Relaxed structures from a DFT study of an O vacancy holding one H in amorphous Ga-Zn oxide (Ga:Zn = 5:1)

They can include metastable forms and reference structures, such as a clean host or a free molecule. Learned potentials proposed many of the starting structures, and made any amorphous part.

A periodic cell (Ga60HO101Zn12, charge +1), relaxed in r2SCAN:
174
Lattice="12.78 0 0 0 12.78 0 0 0 12.78" pbc="T T T"
O 12.106 0.106 0.05
Zn 9.461 3.892 0.12
O 12.117 5.389 0.153
Ga 0.981 6.176 0.276
Ga 9.957 8.732 0.321
O 6.803 5.221 0.442
O 1.773 4.514 0.524
Ga 7.179 9.256 0.63
O 10.779 10.42 0.626
O 4.968 2.17 0.723
O 8.243 2.412 0.762
O 10.971 2.719 0.871
Ga 0.058 3.477 0.91
O 8.379 7.844 0.856
O 0.695 9.537 0.897
O 2.276 12.614 0.931
Zn 4.822 4.262 1.318
Ga 8.07 12.358 1.329
O 9.603 5.324 1.439
Ga 7.996 6.163 1.44
Ga 0.577 0.195 1.489
Zn 4.042 0.557 1.548
Ga 6.6 2.187 1.577
Ga 4.56 7.529 1.579
O 11.014 8.243 1.831
O 7.828 10.596 1.803
O 1.273 6.806 1.99
O 6.118 8.388 2.048
O 9.559 0.255 2.166
O 0.769 1.978 2.187
Ga 9.685 2.133 2.194
Ga 1.523 8.638 2.242
O 3.357 8.832 2.211
O 6.778 0.503 2.28
O 4.343 5.898 2.27
Zn 10.872 6.415 2.306
Ga 11.738 9.99 2.262
O 12.595 4.41 2.639
O 12.405 11.896 2.647
O 6.021 3.478 2.743
O 4.566 11.994 2.959
O 3.801 1.838 3.226
Ga 1.352 5.395 3.199
O 7.36 6.206 3.182
O 8.729 3.311 3.354
O 0.336 9.255 3.488
Ga 8.567 10.431 3.473
O 10.37 10.641 3.507
Ga 10.858 12.523 3.53
O 10.983 1.725 3.62
Ga 2.059 2.038 3.611
O 2.711 4.333 3.824
Ga 7.126 4.497 3.849
Ga 6.754 7.921 3.793
Ga 12.236 3.01 3.874
Ga 3.897 9.062 4.011
Ga 6.037 12.685 3.958
Zn 4.17 5.763 4.239
O 8.421 8.739 4.171
O 10.736 6.661 4.281
Ga 3.347 12.084 4.325
Ga 4.903 2.757 4.405
O 1.817 0.329 4.474
O 5.596 9.341 4.544
O 7.544 11.631 4.488
O 3.221 7.455 4.607
O 2.763 10.356 4.65
O 6.401 1.62 4.765
O 0.955 2.781 4.909
Ga 9.432 3.512 5.025
O 5.491 4.476 4.957
O 0.806 5.688 4.965
Ga 9.822 8 5.135
Ga 1.035 9.864 5.067
O 11.198 3.945 5.216
Ga 11.82 5.671 5.351
O 10.476 12.454 5.423
O 8.117 4.717 5.484
O 6.278 7.199 5.499
O 4.652 12.601 5.521
Ga 2.037 4.226 5.697
O 0.243 11.255 5.892
O 3.686 2.656 5.976
Ga 0.918 0.171 6.142
O 11.064 8.983 6.108
O 9.054 2.126 6.151
O 1.146 8.375 6.192
Ga 7.786 11.293 6.303
Ga 7.266 1.586 6.421
O 3.276 5.484 6.422
Ga 7.365 6.074 6.444
Ga 5.755 8.795 6.431
Zn 11.139 10.904 6.396
Ga 2.709 7.259 6.455
Ga 10.48 1.04 6.61
O 8.877 7.248 6.567
H 9.082 10.483 6.613
Ga 4.001 1.007 6.807
O 12.342 1.367 6.821
Zn 4.886 4.303 6.95
O 6.281 10.465 6.995
O 11.754 6.338 7.084
Ga 12.371 8.095 7.097
O 4.066 8.426 7.109
O 2.335 0.212 7.31
O 7.314 12.758 7.298
O 6.164 2.642 7.363
O 1.27 4.1 7.419
O 6.212 5.603 7.818
Ga 12.772 2.819 7.931
O 6.848 8.195 8.149
Ga 8.663 8 8.234
O 11.778 11.421 8.285
O 4.63 0.312 8.432
O 9.938 0.924 8.365
O 11.152 3.669 8.419
Ga 5.869 11.645 8.404
Ga 11.067 5.498 8.57
O 2.099 7.457 8.55
O 1.964 10.382 8.572
Ga 3.334 9.059 8.71
O 12.348 8.671 8.816
Ga 2.528 3.743 8.864
O 4.35 3.726 8.866
Ga 2.998 12.03 8.894
O 9.417 6.378 9.017
Ga 5.794 6.973 9.005
O 1.316 2.35 9.127
Ga 0.257 10.388 9.106
Ga 6.133 2.961 9.151
O 9.353 9.373 9.197
O 4.366 10.662 9.175
Zn 9.619 2.638 9.295
O 7.942 3.696 9.332
Ga 11.009 12.662 9.383
Ga 1.248 6.561 9.876
O 4.485 7.98 9.864
O 7.017 11.393 9.943
O 12.173 6.045 9.956
Ga 8.289 5.3 10.099
Zn 10.926 8.66 10.059
O 2.091 4.951 10.249
O 12.172 0.895 10.324
O 2.05 12.546 10.416
O 6.71 6.234 10.489
Ga 8.624 10.581 10.466
Ga 1.245 1.444 10.735
O 6.303 1.961 10.656
O 10.185 11.634 10.716
O 12.699 10.256 10.998
O 9.764 2.065 11.169
O 2.868 2.317 11.293
O 9.63 5.008 11.323
Ga 4.488 8.926 11.47
Zn 7.948 1.585 11.613
Zn 4.655 1.685 11.612
Ga 11.128 6.036 11.56
O 1.269 7.358 11.64
O 2.877 9.807 11.628
Ga 6.162 11.681 11.606
O 10.826 7.829 11.714
Ga 2.726 4.05 11.782
Ga 11.405 1.666 11.947
O 0.254 2.587 12.031
Ga 5.667 5.888 11.987
Ga 1.168 9.225 11.971
O 8.531 9.658 12.014
Zn 2.854 11.79 12.045
O 4.65 12.531 12.04
Ga 11.487 11.351 12.052
O 4.418 4.592 12.152
O 5.836 9.929 12.245
O 7.642 12.543 12.348
O 4.704 7.411 12.523

A periodic cell (Ga60HO101Zn12, charge +1), relaxed in HSE06:
174
Lattice="12.78 0 0 0 12.78 0 0 0 12.78" pbc="T T T"
O 12.097 0.102 0.051
Zn 9.473 3.912 0.147
O 12.115 5.381 0.136
Ga 0.968 6.17 0.278
Ga 9.957 8.741 0.312
O 6.794 5.24 0.443
O 1.763 4.513 0.506
Ga 7.182 9.267 0.634
O 10.798 10.416 0.609
O 4.981 2.167 0.728
O 8.242 2.419 0.763
O 8.376 7.855 0.85
O 10.969 2.719 0.868
Ga 0.062 3.467 0.905
O 0.704 9.525 0.892
O 2.273 12.616 0.927
Zn 4.833 4.267 1.319
Ga 8.07 12.362 1.332
Ga 7.979 6.182 1.44
Ga 0.574 0.194 1.479
O 9.585 5.348 1.455
Zn 4.022 0.582 1.559
Ga 6.606 2.186 1.586
Ga 4.569 7.533 1.578
O 11.006 8.262 1.827
O 7.832 10.602 1.804
O 1.263 6.799 1.989
O 6.121 8.394 2.052
O 9.557 0.259 2.165
O 0.772 1.964 2.186
Ga 9.685 2.131 2.191
Ga 1.518 8.63 2.238
O 3.352 8.811 2.222
O 6.787 0.506 2.287
O 4.353 5.906 2.267
Zn 10.824 6.455 2.333
Ga 11.736 9.999 2.256
O 12.603 4.391 2.628
O 12.402 11.899 2.639
O 6.026 3.475 2.746
O 4.559 12.02 2.961
O 3.783 1.867 3.228
Ga 1.33 5.393 3.198
O 7.347 6.212 3.18
O 8.725 3.305 3.349
O 0.341 9.263 3.48
Ga 8.568 10.433 3.472
O 10.365 10.652 3.492
Ga 10.858 12.526 3.522
O 10.987 1.724 3.609
Ga 2.044 2.022 3.62
O 2.697 4.363 3.838
Ga 7.116 4.504 3.846
Ga 6.755 7.928 3.797
Ga 12.227 3.014 3.869
Ga 3.89 9.052 4.015
Ga 6.035 12.685 3.955
Zn 4.157 5.758 4.229
O 8.421 8.744 4.176
O 10.721 6.677 4.3
Ga 3.347 12.076 4.327
Ga 4.898 2.75 4.418
O 1.824 0.327 4.494
O 5.584 9.33 4.549
O 7.533 11.621 4.484
O 3.227 7.453 4.624
O 2.76 10.351 4.636
O 6.391 1.61 4.774
O 0.95 2.795 4.896
Ga 9.415 3.506 5.018
O 5.483 4.473 4.952
O 0.774 5.685 4.957
Ga 1.039 9.854 5.063
O 11.178 3.951 5.196
Ga 9.807 8.009 5.158
Ga 11.796 5.67 5.355
O 10.495 12.456 5.418
O 8.11 4.721 5.473
O 6.292 7.21 5.503
O 4.649 12.588 5.517
Ga 2.013 4.253 5.691
O 0.259 11.244 5.897
O 3.706 2.636 5.984
O 9.055 2.116 6.138
O 11.059 8.985 6.115
Ga 0.921 0.158 6.156
O 1.143 8.369 6.192
Ga 7.775 11.288 6.297
Ga 7.266 1.579 6.422
O 3.254 5.485 6.437
Ga 7.358 6.069 6.444
Ga 5.75 8.791 6.432
Zn 11.154 10.909 6.399
Ga 2.714 7.263 6.465
Ga 10.487 1.041 6.6
O 8.87 7.24 6.58
H 9.069 10.461 6.594
Ga 3.997 0.985 6.802
O 12.35 1.369 6.815
Zn 4.877 4.292 6.948
O 6.286 10.453 7.003
O 11.745 6.341 7.083
Ga 12.367 8.095 7.093
O 4.066 8.427 7.117
O 2.337 0.204 7.319
O 7.319 12.75 7.289
O 6.197 2.654 7.368
O 1.273 4.082 7.413
O 6.202 5.609 7.813
Ga 12.775 2.815 7.93
Ga 8.655 7.99 8.244
O 6.847 8.185 8.155
O 11.793 11.426 8.289
O 4.637 0.292 8.416
O 9.96 0.929 8.355
O 11.165 3.676 8.418
Ga 5.871 11.631 8.408
Ga 11.073 5.501 8.572
O 2.099 7.467 8.566
O 1.971 10.381 8.59
Ga 3.338 9.058 8.716
O 12.342 8.68 8.804
Ga 2.53 3.739 8.858
O 4.349 3.71 8.858
Ga 3.006 12.025 8.9
O 9.422 6.374 9.024
Ga 5.797 6.968 9.009
O 1.308 2.361 9.133
Ga 6.144 2.969 9.148
Ga 0.262 10.384 9.107
O 9.345 9.358 9.203
O 4.369 10.656 9.176
Zn 9.629 2.64 9.294
O 7.952 3.704 9.336
Ga 11.017 12.664 9.38
Ga 1.255 6.56 9.884
O 4.494 7.981 9.867
O 7.024 11.388 9.945
O 12.176 6.051 9.954
Ga 8.295 5.299 10.107
Zn 10.926 8.652 10.052
O 2.1 4.952 10.239
O 12.184 0.876 10.333
O 2.069 12.557 10.417
O 6.706 6.218 10.487
Ga 8.63 10.577 10.463
Ga 1.254 1.445 10.732
O 6.31 1.983 10.656
O 10.196 11.622 10.701
O 12.715 10.255 10.997
O 9.775 2.043 11.158
O 2.872 2.326 11.288
O 9.628 5.012 11.334
Ga 4.495 8.928 11.47
Zn 7.954 1.589 11.619
Zn 4.664 1.687 11.614
Ga 11.127 6.038 11.556
O 1.265 7.353 11.646
O 2.886 9.8 11.639
Ga 6.173 11.679 11.605
O 10.814 7.825 11.71
Ga 2.728 4.054 11.776
Ga 11.408 1.658 11.945
O 0.257 2.568 12.039
Ga 5.662 5.892 11.985
Ga 1.177 9.22 11.971
O 8.535 9.669 12.017
Ga 11.496 11.35 12.038
Zn 2.87 11.791 12.045
O 4.662 12.53 12.013
O 4.411 4.606 12.158
O 5.845 9.929 12.24
O 7.641 12.546 12.355
O 4.718 7.42 12.526

A periodic cell (Ga60HO101Zn12, net moment 1 μB), relaxed in r2SCAN:
174
Lattice="12.78 0 0 0 12.78 0 0 0 12.78" pbc="T T T"
O 12.119 0.099 0.013
Zn 9.455 3.901 0.179
O 12.091 5.435 0.236
Ga 9.973 8.705 0.243
Ga 0.979 6.168 0.311
O 1.771 4.507 0.529
O 6.806 5.212 0.494
Ga 7.197 9.247 0.642
O 10.767 10.401 0.617
O 5 2.156 0.753
O 8.247 2.404 0.802
O 8.387 7.817 0.815
O 10.979 2.716 0.872
Ga 0.075 3.441 0.936
O 0.69 9.512 0.923
O 2.295 12.57 0.955
Zn 4.89 4.281 1.336
Ga 8.077 12.347 1.354
Ga 0.585 0.167 1.456
Zn 4.066 0.528 1.545
Ga 8.008 6.165 1.482
Ga 6.613 2.169 1.635
O 9.584 5.278 1.553
Ga 4.582 7.519 1.584
O 11.025 8.207 1.767
O 7.819 10.589 1.832
O 1.292 6.78 2.026
O 0.8 1.946 2.147
O 6.136 8.378 2.064
O 9.573 0.254 2.162
Ga 9.694 2.14 2.216
O 3.357 8.812 2.203
Ga 11.731 9.951 2.237
O 6.795 0.483 2.333
O 4.354 5.899 2.299
Zn 10.921 6.389 2.277
Ga 1.521 8.613 2.262
O 12.417 11.864 2.607
O 12.635 4.386 2.661
O 6.021 3.465 2.789
O 4.572 11.963 2.973
Ga 1.397 5.369 3.228
O 7.337 6.198 3.208
O 3.793 1.797 3.252
O 8.709 3.282 3.409
O 0.303 9.205 3.491
Ga 8.574 10.414 3.497
O 10.375 10.63 3.492
Ga 10.891 12.515 3.49
O 11.019 1.733 3.575
Ga 2.041 1.983 3.6
Ga 6.736 7.909 3.826
Ga 12.231 3.023 3.91
O 2.757 4.311 3.855
Ga 7.12 4.498 3.902
Ga 3.854 9.031 4.01
Ga 6.026 12.654 3.999
O 8.425 8.703 4.152
Zn 4.19 5.766 4.275
O 10.768 6.645 4.283
Ga 3.32 12.048 4.311
Ga 4.878 2.74 4.429
O 1.783 0.286 4.468
O 5.548 9.329 4.548
O 7.55 11.598 4.543
O 3.162 7.427 4.598
O 2.71 10.325 4.622
O 6.368 1.592 4.806
O 0.967 2.756 4.903
O 5.484 4.448 4.996
O 0.837 5.644 4.988
Ga 9.416 3.536 5.072
Ga 9.809 7.946 5.142
Ga 0.991 9.807 5.075
O 11.193 3.939 5.238
Ga 11.851 5.659 5.362
O 10.608 12.514 5.36
O 8.13 4.772 5.522
O 6.233 7.182 5.515
O 4.599 12.58 5.526
Ga 2.085 4.168 5.723
O 0.214 11.196 5.902
O 3.661 2.634 6.011
Ga 0.873 0.109 6.13
O 11.018 8.988 6.103
O 9.047 2.115 6.162
O 1.067 8.328 6.21
Ga 5.62 8.818 6.431
Zn 11.103 10.924 6.413
Ga 7.753 11.301 6.376
Ga 7.25 1.595 6.453
O 3.284 5.481 6.452
Ga 7.395 6.146 6.516
Ga 2.636 7.233 6.452
Ga 10.489 1.037 6.605
O 8.868 7.311 6.643
Ga 3.929 0.963 6.82
O 12.362 1.336 6.84
H 9.299 11.085 6.788
Zn 4.934 4.336 6.984
O 6.152 10.543 6.974
O 11.791 6.285 7.096
Ga 12.286 8.077 7.13
O 3.909 8.497 7.058
O 7.233 0.005 7.349
O 2.283 0.132 7.306
O 6.215 2.714 7.388
O 1.301 4.056 7.439
Ga 8.329 8.872 7.614
O 6.259 5.614 7.876
Ga 0.057 2.74 7.979
O 6.637 8.268 8.04
O 11.773 11.389 8.307
O 9.935 0.899 8.354
O 11.217 3.577 8.433
Ga 5.792 11.685 8.435
O 4.549 0.332 8.462
Ga 11.172 5.4 8.593
O 2.046 7.447 8.585
Ga 3.265 9.037 8.727
O 1.848 10.315 8.675
Ga 2.58 3.748 8.873
O 4.399 3.762 8.9
O 12.127 8.573 8.864
Ga 2.894 11.984 8.913
O 1.421 2.312 9.143
O 9.64 6.322 9.095
Ga 5.846 6.991 9.053
Ga 6.185 3.011 9.177
O 9.137 9.429 9.161
Ga 0.11 10.238 9.181
O 4.286 10.66 9.168
Zn 9.635 2.614 9.298
O 7.994 3.724 9.362
Ga 11.029 12.659 9.381
Zn 10.414 8.136 9.746
Ga 1.268 6.526 9.929
O 4.474 7.972 9.869
O 12.266 5.896 10.02
O 6.964 11.415 9.968
Ga 8.395 5.347 10.084
O 12.181 0.96 10.274
O 2.165 4.94 10.272
O 6.789 6.267 10.517
Ga 8.615 10.63 10.484
O 2.058 12.556 10.468
O 6.322 1.985 10.672
O 10.179 11.678 10.733
Ga 1.268 1.449 10.77
O 12.758 10.301 11.062
O 9.761 2.04 11.171
O 2.885 2.302 11.376
O 9.626 5.01 11.42
Ga 4.493 8.906 11.481
Zn 7.954 1.59 11.642
Zn 4.684 1.685 11.634
Ga 11.151 6.021 11.573
O 10.782 7.811 11.601
Ga 6.154 11.674 11.646
O 1.292 7.345 11.682
O 2.893 9.784 11.685
Ga 2.767 4.048 11.814
Ga 11.407 1.666 11.933
O 0.253 2.594 12.033
Ga 5.724 5.878 11.991
Ga 1.171 9.217 11.995
O 8.526 9.683 12.024
Ga 11.483 11.324 12.044
Zn 2.864 11.763 12.06
O 4.654 12.533 12.104
O 4.462 4.589 12.173
O 5.834 9.917 12.268
O 7.635 12.544 12.378
O 4.745 7.392 12.53

A periodic cell (Ga60HO101Zn12, net moment 1 μB), relaxed in HSE06:
174
Lattice="12.78 0 0 0 12.78 0 0 0 12.78" pbc="T T T"
O 12.108 0.09 0.014
Zn 9.467 3.918 0.206
O 12.097 5.411 0.208
Ga 9.973 8.708 0.239
Ga 0.97 6.158 0.312
O 1.767 4.502 0.513
O 6.8 5.231 0.491
Ga 7.2 9.26 0.647
O 10.785 10.392 0.601
O 5.011 2.154 0.757
O 8.246 2.41 0.803
O 8.384 7.832 0.819
O 10.976 2.714 0.869
Ga 0.075 3.435 0.927
O 0.698 9.498 0.92
O 2.289 12.573 0.949
Zn 4.899 4.288 1.335
Ga 0.581 0.165 1.445
Ga 8.074 12.351 1.359
Ga 7.992 6.183 1.481
Zn 4.049 0.548 1.554
Ga 6.618 2.169 1.642
O 9.57 5.307 1.561
Ga 4.59 7.523 1.583
O 11.021 8.222 1.766
O 7.821 10.595 1.837
O 1.284 6.77 2.023
O 0.798 1.932 2.146
O 6.137 8.385 2.068
O 9.569 0.256 2.164
Ga 9.693 2.134 2.212
O 3.352 8.792 2.213
Ga 11.731 9.959 2.231
O 6.803 0.489 2.342
O 4.364 5.907 2.293
Zn 10.868 6.432 2.32
Ga 1.516 8.601 2.258
O 12.64 4.367 2.648
O 12.412 11.865 2.599
O 6.025 3.466 2.789
O 4.568 11.987 2.978
Ga 1.375 5.361 3.226
O 7.326 6.204 3.207
O 3.775 1.822 3.252
O 8.708 3.28 3.4
O 0.312 9.213 3.486
Ga 8.575 10.416 3.499
O 10.37 10.637 3.477
Ga 10.89 12.515 3.485
O 11.02 1.73 3.567
Ga 2.024 1.964 3.603
Ga 6.738 7.917 3.83
Ga 12.224 3.023 3.903
O 2.745 4.337 3.865
Ga 7.108 4.505 3.897
Ga 3.851 9.023 4.013
Ga 6.026 12.658 4
O 8.427 8.708 4.157
Zn 4.176 5.762 4.262
O 10.752 6.657 4.309
Ga 3.322 12.041 4.317
Ga 4.87 2.737 4.439
O 1.79 0.28 4.484
O 7.545 11.593 4.543
O 3.169 7.429 4.613
O 5.54 9.322 4.552
O 2.711 10.321 4.615
O 6.356 1.589 4.812
O 0.963 2.766 4.887
O 5.474 4.447 4.988
O 0.808 5.636 4.978
Ga 9.4 3.528 5.062
Ga 0.998 9.799 5.073
O 11.174 3.941 5.218
Ga 9.791 7.951 5.169
Ga 11.832 5.653 5.369
O 10.621 12.509 5.356
O 8.119 4.769 5.511
O 6.246 7.194 5.516
O 4.597 12.574 5.525
Ga 2.07 4.184 5.715
O 0.23 11.185 5.905
O 3.671 2.622 6.014
Ga 0.875 0.097 6.141
O 9.047 2.105 6.147
O 11.012 8.984 6.112
O 1.068 8.323 6.212
Ga 5.624 8.82 6.433
Zn 11.117 10.921 6.417
Ga 7.752 11.314 6.375
Ga 7.246 1.598 6.453
O 3.264 5.484 6.464
Ga 7.386 6.139 6.513
Ga 2.647 7.24 6.46
Ga 10.491 1.032 6.595
O 8.86 7.295 6.658
Ga 3.925 0.951 6.815
O 12.366 1.334 6.83
H 9.285 11.11 6.823
Zn 4.924 4.332 6.982
O 6.171 10.536 6.986
O 11.787 6.284 7.096
Ga 12.286 8.074 7.126
O 3.915 8.501 7.065
O 7.223 0.011 7.343
O 2.283 0.13 7.312
O 6.239 2.731 7.39
O 1.307 4.035 7.43
Ga 8.323 8.863 7.619
O 6.247 5.623 7.869
Ga 0.059 2.734 7.971
O 6.634 8.264 8.04
O 9.954 0.904 8.344
O 11.783 11.39 8.312
O 4.551 0.319 8.449
O 11.231 3.582 8.431
Ga 5.795 11.68 8.437
Ga 11.185 5.4 8.597
O 2.054 7.458 8.602
Ga 3.272 9.04 8.731
O 1.856 10.317 8.686
Ga 2.578 3.742 8.87
O 4.394 3.744 8.89
O 12.127 8.583 8.852
Ga 2.901 11.983 8.915
O 1.408 2.322 9.148
O 9.655 6.309 9.111
Ga 5.852 6.992 9.054
Ga 6.191 3.018 9.175
O 9.127 9.413 9.167
Ga 0.118 10.238 9.18
O 4.288 10.66 9.166
Zn 9.645 2.616 9.298
O 8.001 3.731 9.363
Ga 11.031 12.659 9.377
Zn 10.422 8.132 9.745
Ga 1.279 6.528 9.937
O 4.488 7.978 9.872
O 12.274 5.906 10.018
O 6.969 11.414 9.971
Ga 8.402 5.343 10.091
O 12.188 0.938 10.282
O 2.172 4.94 10.263
O 6.787 6.254 10.511
Ga 8.617 10.62 10.481
O 2.072 12.564 10.465
O 6.327 2.003 10.671
O 10.185 11.662 10.719
Ga 1.274 1.449 10.766
O 12.769 10.294 11.059
O 9.77 2.016 11.159
O 2.89 2.312 11.362
O 9.627 5.004 11.426
Ga 4.5 8.909 11.483
Zn 7.958 1.592 11.647
Zn 4.69 1.686 11.636
Ga 11.151 6.016 11.566
O 10.768 7.798 11.603
Ga 6.163 11.674 11.647
O 1.292 7.339 11.689
O 2.9 9.778 11.691
Ga 2.771 4.051 11.806
Ga 11.409 1.654 11.93
O 0.256 2.569 12.041
Ga 5.721 5.885 11.986
Ga 1.179 9.212 11.995
O 8.528 9.692 12.029
Ga 11.489 11.319 12.029
Zn 2.877 11.766 12.058
O 4.664 12.532 12.085
O 4.458 4.604 12.174
O 5.843 9.919 12.265
O 7.631 12.548 12.388
O 4.757 7.401 12.532

A periodic cell (Ga60HO101Zn12, charge -1), relaxed in r2SCAN:
174
Lattice="12.78 0 0 0 12.78 0 0 0 12.78" pbc="T T T"
Zn 9.503 3.908 0.129
Ga 9.924 8.757 0.237
O 11.994 5.67 0.358
Ga 0.951 6.179 0.366
O 1.716 4.509 0.502
O 6.763 5.219 0.479
Ga 7.178 9.247 0.643
O 10.743 10.438 0.62
O 8.349 7.789 0.74
O 5.029 2.153 0.766
O 8.242 2.437 0.82
O 11.015 2.74 0.845
O 0.648 9.44 0.928
O 2.342 12.487 0.904
Ga 0.152 3.313 1.004
Zn 4.935 4.269 1.309
Ga 0.637 0.095 1.353
Ga 8.097 12.344 1.353
Zn 4.075 0.507 1.526
Ga 7.986 6.15 1.468
O 9.543 5.238 1.576
Ga 4.577 7.495 1.567
Ga 6.625 2.158 1.679
O 10.902 8.268 1.818
O 7.84 10.582 1.831
O 6.132 8.354 2.049
O 9.594 0.284 2.13
O 0.867 1.841 2.081
O 1.298 6.756 2.088
Ga 9.679 2.188 2.183
Zn 10.915 6.398 2.193
O 3.342 8.766 2.211
Ga 11.703 9.963 2.242
O 6.801 0.461 2.345
O 4.347 5.872 2.274
Ga 1.501 8.598 2.284
O 12.444 11.813 2.487
O 12.701 4.302 2.671
O 6.014 3.46 2.819
O 4.548 11.934 2.954
O 3.758 1.782 3.25
O 7.325 6.175 3.206
Ga 1.41 5.337 3.276
Ga 11.007 12.588 3.399
O 11.027 1.807 3.453
O 8.679 3.266 3.454
O 0.282 9.203 3.505
Ga 8.575 10.447 3.516
O 10.37 10.738 3.544
Ga 1.998 1.843 3.606
Ga 6.753 7.895 3.819
O 2.784 4.313 3.917
Ga 7.147 4.479 3.939
Ga 12.209 3.04 3.993
Ga 3.853 8.945 4.015
Ga 5.983 12.635 4.004
O 8.453 8.697 4.076
Zn 4.225 5.721 4.247
O 10.801 6.643 4.252
Ga 3.273 11.965 4.286
O 1.703 0.155 4.42
Ga 4.851 2.721 4.438
O 5.545 9.284 4.521
O 3.193 7.343 4.636
O 2.706 10.234 4.612
O 7.515 11.59 4.563
O 6.33 1.559 4.825
O 0.964 2.665 4.906
O 5.498 4.424 5.024
O 0.805 5.547 5.019
Ga 9.391 3.429 5.132
Ga 9.842 7.965 5.082
Ga 0.998 9.718 5.112
O 11.474 12.739 5.201
O 11.155 3.924 5.286
Ga 11.82 5.647 5.387
O 6.267 7.172 5.515
O 4.517 12.593 5.472
O 8.177 4.764 5.574
Ga 2.103 4.085 5.756
Ga 0.631 0.052 6.05
O 9.058 1.874 6.038
O 3.631 2.622 6.014
O 11.033 9.021 6.056
O 1.061 8.191 6.188
O 0.325 10.986 6.155
Ga 5.581 8.799 6.427
Zn 11.137 10.959 6.401
Ga 7.604 11.101 6.388
Ga 7.241 1.472 6.463
Ga 7.48 6.206 6.532
Ga 2.639 7.153 6.497
Ga 10.463 0.771 6.638
O 3.269 5.41 6.567
O 8.89 7.441 6.612
H 9.736 11.914 6.663
Ga 3.778 0.914 6.768
O 5.837 10.584 6.89
Zn 5.021 4.362 7.001
O 12.3 1.294 7.064
O 11.755 6.297 7.108
Ga 12.267 8.088 7.115
O 3.896 8.425 7.089
O 2.148 0.108 7.234
O 7.202 12.654 7.346
O 6.346 2.721 7.391
O 1.262 4.01 7.447
Ga 8.373 9.091 7.489
O 6.329 5.68 7.886
O 6.703 8.36 7.982
Ga 0.04 2.695 8.106
O 4.455 0.318 8.403
O 9.864 0.963 8.428
O 11.745 11.413 8.379
Ga 5.706 11.666 8.415
O 11.232 3.622 8.537
Ga 11.188 5.432 8.637
O 2.047 7.452 8.638
Ga 3.259 9.038 8.741
O 1.829 10.291 8.684
Ga 2.613 3.788 8.814
O 12.102 8.588 8.842
Ga 2.808 11.989 8.85
O 4.444 3.757 8.877
Ga 5.933 7.092 9.028
O 9.635 6.351 9.08
O 9.126 9.472 9.134
O 1.502 2.337 9.187
Ga 6.219 3.006 9.176
Ga 0.091 10.247 9.179
O 4.23 10.675 9.228
Zn 9.636 2.666 9.325
O 7.99 3.767 9.434
Ga 11.009 12.723 9.394
Zn 10.374 8.168 9.704
O 4.527 8.003 9.855
Ga 1.283 6.525 9.974
O 6.929 11.405 9.954
Ga 8.398 5.406 10.098
O 12.269 5.94 10.077
O 12.168 1.076 10.23
O 2.186 4.934 10.255
O 2.016 12.55 10.442
O 6.805 6.342 10.526
Ga 8.606 10.658 10.457
O 6.332 1.961 10.661
Ga 1.293 1.458 10.786
O 10.156 11.73 10.753
O 12.753 10.289 11.07
O 9.753 2.144 11.23
O 9.626 5.118 11.445
O 2.892 2.274 11.476
Ga 4.495 8.92 11.472
Zn 4.706 1.699 11.644
Ga 11.141 6.14 11.606
O 10.759 7.922 11.575
Ga 6.162 11.68 11.637
Zn 7.957 1.605 11.656
O 1.318 7.33 11.721
O 2.882 9.765 11.688
Ga 2.748 4.041 11.806
Ga 11.421 1.707 11.916
O 0.283 2.604 12.042
Ga 5.702 5.892 11.956
Ga 1.161 9.204 12.001
O 8.494 9.729 12.018
Ga 11.468 11.319 12.026
Zn 2.9 11.746 11.977
O 4.449 4.59 12.148
O 4.666 12.544 12.098
O 5.813 9.933 12.288
O 7.631 12.564 12.384
O 4.722 7.396 12.514
O 12.154 0.104 12.714
